Relaxed crystal structures

CdGeP2 (I-42d), relaxed in HSE06+D3:
{"group": "I-42d", "cell": {"a": 5.693, "c": 10.68}, "sites": [["Cd", "4a", 0, 0, 0], ["Ge", "4b", 0, 0, 0.5], ["P", "8d", 0.2831, 0.25, 0.125]]}
